Relaxed structures: I41/amd YSi2(101) on I41/a ZrGeO4(103)

3 cells of YSi2(101) on 2 of ZrGeO4(103), with [13-1] along [3-1-1]; the film is strained by +1.4% and −3.5% in the plane and +1.5% along its normal. The learned potential PET-MAD placed the film on the substrate, for up to three pairs of terminations. DFT then relaxed up to 6 Å on each side of the interface, with the rest of the substrate held and the rest of the film rigid, and the same atoms of each slab alone.

The interface (28 Ge, 112 O, 48 Si, 24 Y and 28 Zr atoms), relaxed in r2SCAN+rVV10:
240
Lattice="2.4343 9.0096 0 -9.7371 0 0 0 0 50.4" pbc="T T F"
O -6.635 4.748 7.47
O -1.767 4.748 7.47
O -5.779 8.012 7.773
O -0.911 8.012 7.773
Zr -7.151 6.506 8.133
Zr -2.282 6.506 8.133
O -8.961 2.121 8.703
O -4.092 2.121 8.703
Zr -7.42 3.281 8.767
Zr -2.552 3.281 8.767
O -3.789 5.081 8.802
O 1.079 5.081 8.802
Ge -4.937 8.762 9.137
Ge -0.068 8.762 9.137
O -6.528 1.317 9.198
O -1.659 1.317 9.198
O -3.576 7.638 9.389
O 1.293 7.638 9.389
O -6.206 6.312 9.883
O -1.337 6.312 9.883
O -5.816 3.691 10.105
O -0.948 3.691 10.105
Ge -4.86 5.158 10.173
Ge 0.008 5.158 10.173
O -6.177 8.928 10.408
O -1.309 8.928 10.408
Zr -4.872 1.748 10.603
Zr -0.003 1.748 10.603
O -8.23 3.346 10.783
O -3.362 3.346 10.783
O -4.038 5.922 11.515
O 0.831 5.922 11.515
Zr -7.307 7.33 11.48
Zr -2.438 7.33 11.48
O -6.019 0.071 11.639
O -1.15 0.071 11.639
Ge -7.268 3.753 12.222
Ge -2.399 3.753 12.222
O -6.46 5.332 12.263
O -1.592 5.332 12.263
O -6.018 2.534 12.386
O -1.149 2.534 12.386
O -8.614 1.428 12.613
O -3.746 1.428 12.613
O -5.706 7.73 12.81
O -0.838 7.73 12.81
Ge -7.291 0.288 12.861
Ge -2.423 0.288 12.861
O -8.6 3.952 13.362
O -3.732 3.952 13.362
Zr -4.869 5.752 13.592
Zr 0 5.752 13.592
O -3.275 7.182 13.555
O 1.594 7.182 13.555
O -6.463 0.804 14.343
O -1.594 0.804 14.343
Zr -4.869 2.234 14.305
Zr 0 2.234 14.305
O -6.006 4.034 14.535
O -1.137 4.034 14.535
Ge -7.303 7.725 15.018
Ge -2.434 7.725 15.018
O -8.897 0.276 15.074
O -4.028 0.276 15.074
O -6.005 6.536 15.229
O -1.137 6.536 15.229
O -3.732 5.396 15.519
O 1.137 5.396 15.519
O -8.143 2.647 15.674
O -3.275 2.647 15.674
Ge -7.303 4.207 15.731
Ge -2.434 4.207 15.731
O -3.732 7.898 16.213
O 1.137 7.898 16.213
Zr -7.303 0.689 16.443
Zr -2.434 0.689 16.443
O -5.709 2.119 16.406
O -0.84 2.119 16.406
O -6.463 4.75 17.194
O -1.594 4.75 17.194
Zr -4.869 6.18 17.156
Zr 0 6.18 17.156
O -6.005 7.981 17.386
O -1.137 7.981 17.386
Ge -4.869 2.662 17.869
Ge 0 2.662 17.869
O -4.028 4.222 17.925
O 0.84 4.222 17.925
O -8.44 1.473 18.08
O -3.571 1.473 18.08
O -6.166 0.333 18.37
O -1.297 0.333 18.37
O -3.275 6.594 18.526
O 1.594 6.594 18.526
Ge -7.303 8.153 18.582
Ge -2.434 8.153 18.582
O -6.166 2.835 19.065
O -1.297 2.835 19.065
Zr -7.303 4.635 19.295
Zr -2.434 4.635 19.295
O -5.709 6.065 19.257
O -0.84 6.065 19.257
Zr -7.303 1.117 20.007
Zr -2.434 1.117 20.007
O -6.463 8.697 20.045
O -1.594 8.697 20.045
O -8.44 2.917 20.238
O -3.571 2.917 20.238
Ge -4.869 6.608 20.72
Ge 0 6.608 20.72
O -4.028 8.168 20.777
O 0.84 8.168 20.777
O -3.571 5.419 20.932
O 1.297 5.419 20.932
O -6.166 4.279 21.222
O -1.297 4.279 21.222
O -5.709 1.53 21.377
O -0.84 1.53 21.377
Ge -4.869 3.09 21.433
Ge 0 3.09 21.433
O -6.135 6.791 21.935
O -1.315 6.77 21.883
O -8.148 1.003 22.079
O -3.275 1.045 22.089
Zr -7.316 8.597 22.124
Zr -2.414 8.591 22.104
O -4.005 3.554 22.909
O 0.89 3.591 22.883
Zr -2.421 5.013 22.891
Zr -7.324 5.056 22.88
O 1.308 6.889 23.1
O -3.503 6.863 23.179
Ge -7.332 1.573 23.54
Ge -2.473 1.602 23.57
O -6.04 0.364 23.729
O -6.451 3.097 23.674
O -1.545 3.089 23.713
O -1.155 0.42 23.779
O -1.19 8.302 23.91
O -6.19 8.254 24.005
O -0.763 5.394 24.096
O -5.672 5.451 24.19
Ge -4.93 7.035 24.191
Ge -0.045 6.992 24.252
O -8.592 1.722 24.753
O -3.696 1.692 24.853
O -3.255 4.746 24.997
O -8.108 4.999 24.98
Zr -4.895 3.464 25.064
Zr 0.062 3.555 25.178
Zr -2.397 8.914 25.512
Zr -0.076 0.085 25.567
O -4.243 7.65 25.771
O 0.724 7.608 25.753
O -1.821 6.923 25.896
O -5.941 1.713 26.052
O -0.875 1.833 26.228
O -6.588 7.242 26.447
Ge -2.557 5.367 26.536
Ge -7.577 5.671 26.573
O -5.936 4.661 26.714
O -0.857 4.686 26.768
O -8.201 0.358 27.049
O -8.28 3.233 26.99
O -4.022 3.325 27.19
Si -5.169 7.752 27.233
Ge -7.174 1.873 27.377
O -1.63 8.954 27.36
Y -0.472 6.998 27.615
Si -4.693 4.686 27.919
Ge -1.181 1.827 28.128
Y -4.282 1.628 28.639
Y -7.483 4.247 28.967
Si 1.22 8.614 29.141
Y -4.09 6.811 29.799
Y -8.656 1.015 30.049
Y -1.591 3.855 30.044
Si -6.948 7.106 30.144
Si -4.707 4.031 30.269
Si -2.185 1.04 30.672
Si 0.812 5.823 30.869
Si -1.679 8.594 30.938
Si -6.425 2.655 31.206
Si -6.253 0.333 31.433
Si -1.423 6.356 31.438
Si -8.638 3.522 31.538
Si -3.307 5.001 32.094
Si -5.714 7.984 32.057
Si -0.688 2.055 32.15
Y -6.334 5.14 32.735
Y -3.909 2.123 32.759
Y 0.97 8.106 32.775
Y -7.912 1.559 33.744
Y -0.646 4.566 33.733
Y -3.085 7.548 33.693
Si -1.305 1.662 34.354
Si -3.74 4.665 34.354
Si -6.174 7.669 34.354
Si -3.169 0.311 34.985
Si -5.603 3.314 34.985
Si 1.7 6.317 34.985
Si -5.383 1.027 35.34
Si -7.817 4.03 35.34
Si -0.514 7.033 35.34
Si 0.062 2.676 35.972
Si -2.373 5.68 35.972
Si -4.807 8.683 35.972
Y -3.05 2.773 36.617
Y -5.485 5.776 36.617
Y 1.818 8.779 36.617
Y -7.101 2.182 37.583
Y 0.202 5.186 37.583
Y -2.232 8.189 37.583
Si -0.471 2.298 38.214
Si -2.905 5.301 38.214
Si -5.339 8.305 38.214
Si -2.328 0.939 38.865
Si -4.762 3.942 38.865
Si -7.197 6.945 38.865
Si -4.55 1.654 39.211
Si -6.984 4.657 39.211
Si 0.319 7.661 39.211
Si -6.407 0.307 39.853
Si -8.841 3.31 39.853
Si -1.538 6.313 39.853
Y -9.427 0.465 40.419
Y -2.124 3.469 40.419
Y -4.558 6.472 40.419
Y -6.188 2.871 41.486
Y 1.114 5.874 41.486
Y -1.32 8.877 41.486
Si -6.785 0.041 42.146
Si 0.518 3.044 42.146
Si -1.916 6.047 42.146
Si -1.336 1.655 42.687
Si -3.771 4.658 42.687
Si -6.205 7.662 42.687
Si -3.506 2.4 43.044
Si -5.94 5.403 43.044
Si 1.362 8.406 43.044

The strained slab of I41/amd YSi2(101) alone (48 Si and 24 Y atoms), relaxed in r2SCAN+rVV10:
72
Lattice="2.4343 9.0096 0 -9.7371 0 0 0 0 28" pbc="T T F"
Si -1.692 1.293 6.637
Si -4.127 4.296 6.637
Si -6.561 7.3 6.637
Y -4.566 1.514 7.331
Y -7 4.517 7.33
Y 0.303 7.52 7.331
Y -8.969 0.734 8.267
Y -1.666 3.737 8.267
Y -4.1 6.74 8.267
Si -2.173 0.916 8.876
Si -4.608 3.919 8.876
Si -7.042 6.923 8.876
Si -6.494 2.54 9.373
Si 0.809 5.543 9.373
Si -1.625 8.546 9.373
Si -6.26 0.268 9.706
Si -8.695 3.271 9.706
Si -1.392 6.274 9.706
Si -0.803 1.953 10.456
Si -3.237 4.956 10.456
Si -5.671 7.959 10.456
Y -3.977 1.997 11.075
Y -6.411 5 11.075
Y 0.891 8.003 11.075
Y -7.908 1.487 11.987
Y -0.605 4.49 11.987
Y -3.039 7.493 11.987
Si -1.359 1.548 12.674
Si -3.793 4.552 12.674
Si -6.228 7.555 12.674
Si -3.223 0.197 13.305
Si -5.657 3.2 13.305
Si 1.646 6.204 13.305
Si -5.437 0.913 13.66
Si -7.871 3.916 13.66
Si -0.568 6.919 13.66
Si 0.008 2.563 14.292
Si -2.426 5.566 14.292
Si -4.861 8.569 14.292
Y -3.104 2.659 14.937
Y -5.538 5.662 14.937
Y 1.764 8.665 14.937
Y -7.155 2.068 15.903
Y 0.148 5.072 15.903
Y -2.286 8.075 15.903
Si -0.524 2.184 16.534
Si -2.959 5.188 16.534
Si -5.393 8.191 16.534
Si -2.382 0.825 17.185
Si -4.816 3.828 17.185
Si -7.25 6.831 17.185
Si -4.604 1.54 17.531
Si -7.038 4.544 17.531
Si 0.265 7.547 17.531
Si -6.46 0.193 18.173
Si 0.842 3.196 18.173
Si -1.592 6.199 18.173
Y -9.481 0.351 18.739
Y -2.178 3.355 18.739
Y -4.612 6.358 18.739
Y -6.242 2.757 19.806
Y 1.061 5.76 19.806
Y -1.374 8.763 19.806
Si 0.464 2.93 20.466
Si -1.97 5.933 20.466
Si -4.404 8.936 20.466
Si -1.39 1.541 21.007
Si -3.824 4.544 21.007
Si -6.259 7.548 21.007
Si -3.56 2.286 21.364
Si -5.994 5.29 21.364
Si 1.309 8.293 21.364

The interface (28 Ge, 112 O, 48 Si, 24 Y and 28 Zr atoms), relaxed in r2SCAN+rVV10:
240
Lattice="2.4343 9.0096 0 -9.7371 0 0 0 0 50.4" pbc="T T F"
O -6.356 2.499 7.37
O -1.488 2.499 7.37
O -3.015 8.658 7.453
O 1.854 8.658 7.453
O -6.624 5.143 7.814
O -1.755 5.143 7.814
Ge -5.36 1.259 8.025
Ge -0.491 1.259 8.025
Zr -7.233 6.894 8.443
Zr -2.365 6.894 8.443
O -5.548 8.025 8.356
O -0.68 8.025 8.356
O -8.871 1.992 8.915
O -4.002 1.992 8.915
Zr -7.285 3.541 8.862
Zr -2.417 3.541 8.862
O -3.773 5.18 9.125
O 1.095 5.18 9.125
O -6.342 1.217 9.674
O -1.473 1.217 9.674
Ge -4.875 8.71 9.77
Ge -0.007 8.71 9.77
O -3.539 7.601 10.088
O 1.329 7.601 10.088
O -5.749 3.722 10.337
O -0.881 3.722 10.337
O -6.227 6.411 10.319
O -1.358 6.411 10.319
Ge -4.878 5.275 10.462
Ge -0.009 5.275 10.462
O -8.587 0.028 10.935
O -3.719 0.028 10.935
O -8.145 3.244 11.118
O -3.277 3.244 11.118
Zr -4.83 1.829 11.181
Zr 0.038 1.829 11.181
O -4.043 5.813 11.933
O 0.825 5.813 11.933
Zr -7.33 7.275 11.927
Zr -2.461 7.275 11.927
O -5.999 0.113 12.132
O -1.131 0.113 12.132
Ge -7.313 3.774 12.594
Ge -2.445 3.774 12.594
O -6.48 5.328 12.692
O -1.611 5.328 12.692
O -6.006 2.59 12.809
O -1.137 2.59 12.809
O -8.6 1.45 13.099
O -3.732 1.45 13.099
Ge -7.303 0.261 13.311
Ge -2.434 0.261 13.311
O -5.709 7.711 13.254
O -0.84 7.711 13.254
O -8.6 3.952 13.793
O -3.732 3.952 13.793
Zr -4.869 5.752 14.024
Zr 0 5.752 14.024
O -3.275 7.182 13.986
O 1.594 7.182 13.986
Zr -4.869 2.234 14.736
Zr 0 2.234 14.736
O -6.463 0.804 14.774
O -1.594 0.804 14.774
O -6.006 4.034 14.967
O -1.137 4.034 14.967
Ge -7.303 7.725 15.449
Ge -2.434 7.725 15.449
O -8.897 0.276 15.506
O -4.028 0.276 15.506
O -6.005 6.536 15.661
O -1.137 6.536 15.661
O -3.732 5.396 15.951
O 1.137 5.396 15.951
O -8.143 2.647 16.106
O -3.275 2.647 16.106
Ge -7.303 4.207 16.162
Ge -2.434 4.207 16.162
O -3.732 7.898 16.645
O 1.137 7.898 16.645
O -5.709 2.119 16.837
O -0.84 2.119 16.837
Zr -7.303 0.689 16.875
Zr -2.434 0.689 16.875
O -6.463 4.75 17.625
O -1.594 4.75 17.625
Zr -4.869 6.18 17.588
Zr 0 6.18 17.588
O -6.005 7.981 17.818
O -1.137 7.981 17.818
Ge -4.869 2.662 18.3
Ge 0 2.662 18.3
O -4.028 4.222 18.357
O 0.84 4.222 18.357
O -8.44 1.473 18.512
O -3.571 1.473 18.512
O -6.166 0.333 18.802
O -1.297 0.333 18.802
O -3.275 6.594 18.957
O 1.594 6.594 18.957
Ge -7.303 8.153 19.013
Ge -2.434 8.153 19.013
O -6.166 2.835 19.496
O -1.297 2.835 19.496
Zr -7.303 4.635 19.726
Zr -2.434 4.635 19.726
O -5.709 6.065 19.689
O -0.84 6.065 19.689
Zr -7.303 1.117 20.439
Zr -2.434 1.117 20.439
O -6.463 8.697 20.477
O -1.594 8.697 20.477
O -8.44 2.917 20.669
O -3.571 2.917 20.669
Ge -4.869 6.608 21.152
Ge 0 6.608 21.152
O -4.028 8.168 21.208
O 0.84 8.168 21.208
O -3.571 5.419 21.363
O 1.297 5.419 21.363
O -6.162 4.263 21.666
O -1.291 4.27 21.669
O -5.698 1.524 21.788
O -0.845 1.522 21.794
Ge -4.862 3.082 21.871
Ge 0.002 3.075 21.861
O -6.156 6.785 22.341
O -1.305 6.79 22.324
O -8.155 1.021 22.543
O -3.284 1.008 22.568
Zr -7.299 8.585 22.56
Zr -2.435 8.589 22.573
O 0.874 3.542 23.322
O -3.979 3.599 23.315
Zr -7.303 5.03 23.313
Zr -2.424 5.056 23.307
O 1.339 6.87 23.522
O -3.523 6.881 23.559
Ge -2.472 1.547 24.042
Ge -7.364 1.605 24.017
O -6.394 3.08 24.098
O -1.591 3.079 24.083
O -6.048 0.415 24.214
O -1.145 0.385 24.232
O -6.138 8.262 24.442
O -0.804 5.455 24.548
O -1.269 8.216 24.486
O -5.625 5.453 24.558
Ge -4.893 7.041 24.651
Ge 0.006 7.014 24.671
O -3.717 1.737 25.299
O -8.108 4.82 25.348
O -8.503 1.75 25.354
Zr -0.062 3.532 25.447
Zr -4.783 3.599 25.434
O -3.184 4.832 25.52
Zr -4.945 0.083 26.045
Zr 2.39 8.972 26.069
O 0.787 7.465 26.186
O -4.094 7.591 26.174
O -0.941 1.829 26.541
O -6.454 6.989 26.719
O -5.987 4.257 26.918
Ge -7.447 5.405 26.955
O -0.649 4.689 27.085
O -5.673 1.402 27.302
Ge -2.484 5.064 27.312
O -1.575 8.109 27.498
Si -5.118 7.564 27.631
Si -1.239 1.176 28.186
Si -3.152 2.965 28.323
Y 0.051 6.851 28.308
Y -6.411 3.343 28.86
Y -4.39 0.584 29.092
Y -8.523 0.063 29.887
Y -3.551 6.04 29.891
Y -0.994 3.098 30.157
Si -6.556 6.15 30.183
Si -1.718 0.145 30.436
Si -4.044 3.199 30.49
Si -8.376 4.838 30.948
Si -5.973 1.755 31.191
Si -1.173 7.838 31.163
Si -8.168 2.537 31.438
Si -0.836 5.591 31.381
Si -3.461 8.457 31.502
Si -5.361 7.114 32.024
Si -0.344 1.168 32.129
Si -2.73 4.262 32.136
Y -5.904 4.277 32.721
Y 1.421 7.283 32.696
Y -3.419 1.297 32.772
Y -7.486 0.683 33.691
Y -0.136 3.731 33.69
Y -2.612 6.729 33.711
Si -0.859 0.809 34.341
Si -3.293 3.812 34.341
Si -5.728 6.815 34.341
Si -5.157 2.46 34.973
Si -7.591 5.464 34.973
Si -0.288 8.467 34.973
Si -4.937 0.173 35.328
Si -7.371 3.176 35.328
Si -0.068 6.179 35.328
Si -9.229 1.823 35.96
Si -1.926 4.826 35.96
Si -4.36 7.829 35.96
Y -2.604 1.919 36.605
Y -5.038 4.922 36.605
Y -7.473 7.925 36.605
Y -6.655 1.329 37.571
Y 0.648 4.332 37.571
Y -1.786 7.335 37.571
Si -0.024 1.444 38.202
Si -2.458 4.448 38.202
Si -4.893 7.451 38.202
Si -1.882 0.085 38.853
Si -4.316 3.088 38.853
Si -6.75 6.091 38.853
Si -4.104 0.8 39.199
Si -6.538 3.804 39.199
Si 0.765 6.807 39.199
Si -8.395 2.456 39.841
Si -1.092 5.46 39.841
Si -3.526 8.463 39.841
Y -1.678 2.615 40.407
Y -4.112 5.618 40.407
Y -6.546 8.621 40.407
Y -5.742 2.017 41.474
Y -8.176 5.02 41.474
Y -0.874 8.023 41.474
Si -8.773 2.19 42.134
Si -1.47 5.193 42.134
Si -3.904 8.196 42.134
Si -0.89 0.801 42.675
Si -3.324 3.804 42.675
Si -5.759 6.808 42.675
Si -3.06 1.546 43.032
Si -5.494 4.549 43.032
Si 1.809 7.553 43.032

The interface (28 Ge, 112 O, 48 Si, 24 Y and 28 Zr atoms), relaxed in r2SCAN+rVV10:
240
Lattice="2.4343 9.0096 0 -9.7371 0 0 0 0 50.4" pbc="T T F"
O -6.356 2.499 7.234
O -1.488 2.499 7.234
O -3.015 8.658 7.317
O 1.854 8.658 7.317
O -6.624 5.143 7.678
O -1.755 5.143 7.678
Ge -5.36 1.259 7.889
Ge -0.491 1.259 7.889
O -5.548 8.025 8.22
O -0.68 8.025 8.22
Zr -7.233 6.894 8.307
Zr -2.365 6.894 8.307
Zr -7.285 3.541 8.725
Zr -2.417 3.541 8.725
O -8.871 1.992 8.778
O -4.002 1.992 8.778
O -3.773 5.18 8.989
O 1.095 5.18 8.989
O -6.342 1.217 9.538
O -1.473 1.217 9.538
Ge -4.875 8.71 9.634
Ge -0.007 8.71 9.634
O -3.539 7.601 9.952
O 1.329 7.601 9.952
O -5.749 3.722 10.201
O -0.881 3.722 10.201
O -6.227 6.411 10.183
O -1.358 6.411 10.183
Ge -4.878 5.275 10.326
Ge -0.009 5.275 10.326
O -8.587 0.028 10.799
O -3.719 0.028 10.799
Zr -4.83 1.829 11.045
Zr 0.038 1.829 11.045
O -8.145 3.244 10.982
O -3.277 3.244 10.982
O -4.043 5.813 11.797
O 0.825 5.813 11.797
Zr -7.33 7.275 11.79
Zr -2.461 7.275 11.79
O -5.999 0.113 11.996
O -1.131 0.113 11.996
Ge -7.313 3.774 12.458
Ge -2.445 3.774 12.458
O -6.48 5.328 12.556
O -1.611 5.328 12.556
O -6.006 2.59 12.673
O -1.137 2.59 12.673
O -8.6 1.45 12.963
O -3.732 1.45 12.963
O -5.709 7.711 13.118
O -0.84 7.711 13.118
Ge -7.303 0.261 13.175
Ge -2.434 0.261 13.175
O -8.6 3.952 13.657
O -3.732 3.952 13.657
O -3.275 7.182 13.85
O 1.594 7.182 13.85
Zr -4.869 5.752 13.887
Zr 0 5.752 13.887
O -6.463 0.804 14.638
O -1.594 0.804 14.638
Zr -4.869 2.234 14.6
Zr 0 2.234 14.6
O -6.006 4.034 14.83
O -1.137 4.034 14.83
Ge -7.303 7.725 15.313
Ge -2.434 7.725 15.313
O -8.897 0.276 15.369
O -4.028 0.276 15.369
O -6.005 6.536 15.524
O -1.137 6.536 15.524
O -3.732 5.396 15.814
O 1.137 5.396 15.814
O -8.143 2.647 15.97
O -3.275 2.647 15.97
Ge -7.303 4.207 16.026
Ge -2.434 4.207 16.026
O -3.732 7.898 16.509
O 1.137 7.898 16.509
Zr -7.303 0.689 16.739
Zr -2.434 0.689 16.739
O -5.709 2.119 16.701
O -0.84 2.119 16.701
O -6.463 4.75 17.489
O -1.594 4.75 17.489
Zr -4.869 6.18 17.451
Zr 0 6.18 17.451
O -6.005 7.981 17.682
O -1.137 7.981 17.682
Ge -4.869 2.662 18.164
Ge 0 2.662 18.164
O -4.028 4.222 18.221
O 0.84 4.222 18.221
O -8.44 1.473 18.376
O -3.571 1.473 18.376
O -6.166 0.333 18.666
O -1.297 0.333 18.666
O -3.275 6.594 18.821
O 1.594 6.594 18.821
Ge -7.303 8.153 18.877
Ge -2.434 8.153 18.877
O -6.166 2.835 19.36
O -1.297 2.835 19.36
Zr -7.303 4.635 19.59
Zr -2.434 4.635 19.59
O -5.709 6.065 19.552
O -0.84 6.065 19.552
Zr -7.303 1.117 20.303
Zr -2.434 1.117 20.303
O -6.463 8.697 20.34
O -1.594 8.697 20.34
O -8.44 2.917 20.533
O -3.571 2.917 20.533
Ge -4.869 6.608 21.016
Ge 0 6.608 21.016
O -4.028 8.168 21.072
O 0.84 8.168 21.072
O -3.571 5.419 21.227
O 1.297 5.419 21.227
O -6.171 4.257 21.54
O -1.292 4.266 21.509
O -0.822 1.506 21.632
O -5.709 1.518 21.674
Ge -4.873 3.076 21.717
Ge -0.01 3.07 21.7
O -6.171 6.784 22.188
O -1.32 6.78 22.17
O -3.284 1.032 22.433
Zr -7.308 8.592 22.435
Zr -2.427 8.593 22.446
O -8.133 0.997 22.453
O 0.907 3.57 23.12
Zr -2.424 5.044 23.148
O -4.009 3.597 23.164
Zr -7.305 5.075 23.177
O -3.514 6.881 23.431
O 1.326 6.9 23.411
Ge -2.506 1.571 23.932
O -1.558 3.076 23.9
Ge -7.333 1.512 23.952
O -6.444 3.051 24.04
O -1.114 0.47 24.135
O -5.973 0.398 24.203
O -6.114 8.212 24.31
O -1.232 8.247 24.271
O -0.764 5.431 24.39
O -5.657 5.466 24.457
Ge -4.846 7.014 24.588
Ge -0.008 7.005 24.602
Zr 0.107 3.589 25.141
O -8.566 1.743 25.231
Zr -4.813 3.608 25.247
O -3.188 4.821 25.239
O -8.088 4.877 25.239
O -3.662 1.811 25.258
Zr -7.368 8.76 25.897
O 0.705 7.675 26.024
Zr -2.45 8.521 25.981
O -4.197 7.556 26.102
O -1.656 6.769 26.558
O -1.04 3.818 26.813
Ge -2.43 5.202 26.927
O -5.607 4.381 26.988
Ge -7.328 5.349 27.106
O -6.696 7.174 27.053
O -4.904 0.69 27.542
O -0.226 0.851 27.536
Y -1.362 2.379 28.559
Si -4.392 1.484 28.91
Y -4.53 4.829 28.995
Y -6.897 8.248 29.077
Si -0.245 8.656 29.631
Si -7.365 5.4 29.78
Si -6.565 1.181 30.175
Si -1.967 7.041 30.249
Si 0.492 4.041 30.291
Si -4.181 7.791 30.405
Si -1.767 4.724 30.515
Si -8.891 1.751 30.672
Si -1.194 0.555 31.274
Si -3.559 3.342 31.317
Si -5.92 6.47 31.355
Y -4.309 0.525 32.042
Y -6.646 3.559 32.033
Y 0.639 6.627 31.97
Y -0.956 3.019 32.943
Y -3.403 5.978 32.935
Y -5.87 8.995 32.936
Si -1.641 0.119 33.564
Si -4.065 3.101 33.597
Si -6.487 6.11 33.605
Si -5.938 1.765 34.23
Si -8.371 4.771 34.193
Si -1.058 7.772 34.217
Si -8.131 2.492 34.552
Si -0.828 5.495 34.552
Si -3.262 8.499 34.552
Si -0.252 1.139 35.184
Si -2.686 4.142 35.184
Si -5.121 7.145 35.184
Y -3.364 1.235 35.829
Y -5.799 4.238 35.829
Y 1.504 7.241 35.829
Y -7.415 0.645 36.795
Y -0.112 3.648 36.795
Y -2.546 6.651 36.795
Si -0.787 0.74 37.44
Si -3.221 3.744 37.44
Si -5.656 6.747 37.44
Si -5.085 2.392 38.071
Si -7.519 5.396 38.071
Si -0.216 8.399 38.071
Si -4.865 0.105 38.426
Si -7.299 3.108 38.426
Si 0.004 6.111 38.426
Si -9.139 1.758 39.015
Si -1.836 4.761 39.015
Si -4.27 7.765 39.015
Y -2.551 1.839 39.68
Y -4.986 4.842 39.68
Y -7.42 7.846 39.68
Y -6.559 1.298 40.686
Y 0.744 4.301 40.686
Y -1.69 7.304 40.686
Si 0.058 1.387 41.226
Si -2.376 4.391 41.226
Si -4.811 7.394 41.226
Si -4.299 2.981 41.976
Si -6.734 5.984 41.976
Si 0.569 8.988 41.976
Si -4.051 0.71 42.552
Si -6.485 3.713 42.552
Si 0.818 6.717 42.552
Si -8.425 2.37 42.983
Si -1.122 5.373 42.983
Si -3.556 8.377 42.983
Y -1.592 2.565 43.245
Y -4.027 5.568 43.245
Y -6.461 8.572 43.245

The strained slab of I41/amd YSi2(101) alone (48 Si and 24 Y atoms), relaxed in r2SCAN+rVV10:
72
Lattice="2.4343 9.0096 0 -9.7371 0 0 0 0 26.88" pbc="T T F"
Y -1.961 2.203 6.505
Y -4.396 5.207 6.505
Y -6.83 8.21 6.505
Si -4.876 2.384 6.766
Si -7.31 5.387 6.766
Si -0.008 8.39 6.766
Si -6.831 1.045 7.207
Si 0.472 4.048 7.207
Si -1.962 7.051 7.207
Si -9.011 1.78 7.782
Si -1.709 4.783 7.782
Si -4.143 7.786 7.782
Si -1.188 0.381 8.521
Si -3.622 3.384 8.521
Si -6.056 6.387 8.521
Y -4.287 0.471 9.064
Y -6.722 3.474 9.064
Y 0.581 6.477 9.064
Y -1.023 2.918 10.066
Y -3.457 5.921 10.066
Y -5.892 8.925 10.066
Si -4.155 2.98 10.738
Si -6.59 5.983 10.738
Si 0.713 8.986 10.738
Si -6.018 1.645 11.313
Si -8.452 4.648 11.313
Si -1.149 7.651 11.313
Si -8.199 2.389 11.677
Si -0.896 5.392 11.677
Si -3.33 8.395 11.677
Si -0.32 1.035 12.309
Si -2.754 4.038 12.309
Si -5.189 7.041 12.309
Y -3.432 1.131 12.955
Y -5.867 4.135 12.955
Y 1.436 7.138 12.955
Y -7.483 0.541 13.921
Y -0.18 3.544 13.921
Y -2.614 6.547 13.921
Si -0.855 0.637 14.565
Si -3.289 3.64 14.565
Si -5.724 6.643 14.565
Si -5.153 2.289 15.197
Si -7.587 5.292 15.197
Si -0.284 8.295 15.197
Si -4.933 0.001 15.551
Si -7.367 3.005 15.551
Si -0.064 6.008 15.551
Si -9.206 1.655 16.14
Si -1.904 4.658 16.14
Si -4.338 7.661 16.14
Y -2.619 1.736 16.806
Y -5.053 4.739 16.806
Y -7.488 7.742 16.806
Y -6.627 1.194 17.811
Y 0.676 4.197 17.811
Y -1.758 7.2 17.811
Si -0.01 1.284 18.352
Si -2.444 4.287 18.352
Si -4.878 7.29 18.352
Si -4.367 2.877 19.102
Si -6.802 5.881 19.102
Si 0.501 8.884 19.102
Si -4.119 0.607 19.678
Si -6.553 3.61 19.678
Si 0.75 6.613 19.678
Si -8.493 2.267 20.108
Si -1.19 5.27 20.108
Si -3.624 8.273 20.108
Y -1.66 2.462 20.37
Y -4.095 5.465 20.37
Y -6.529 8.468 20.37
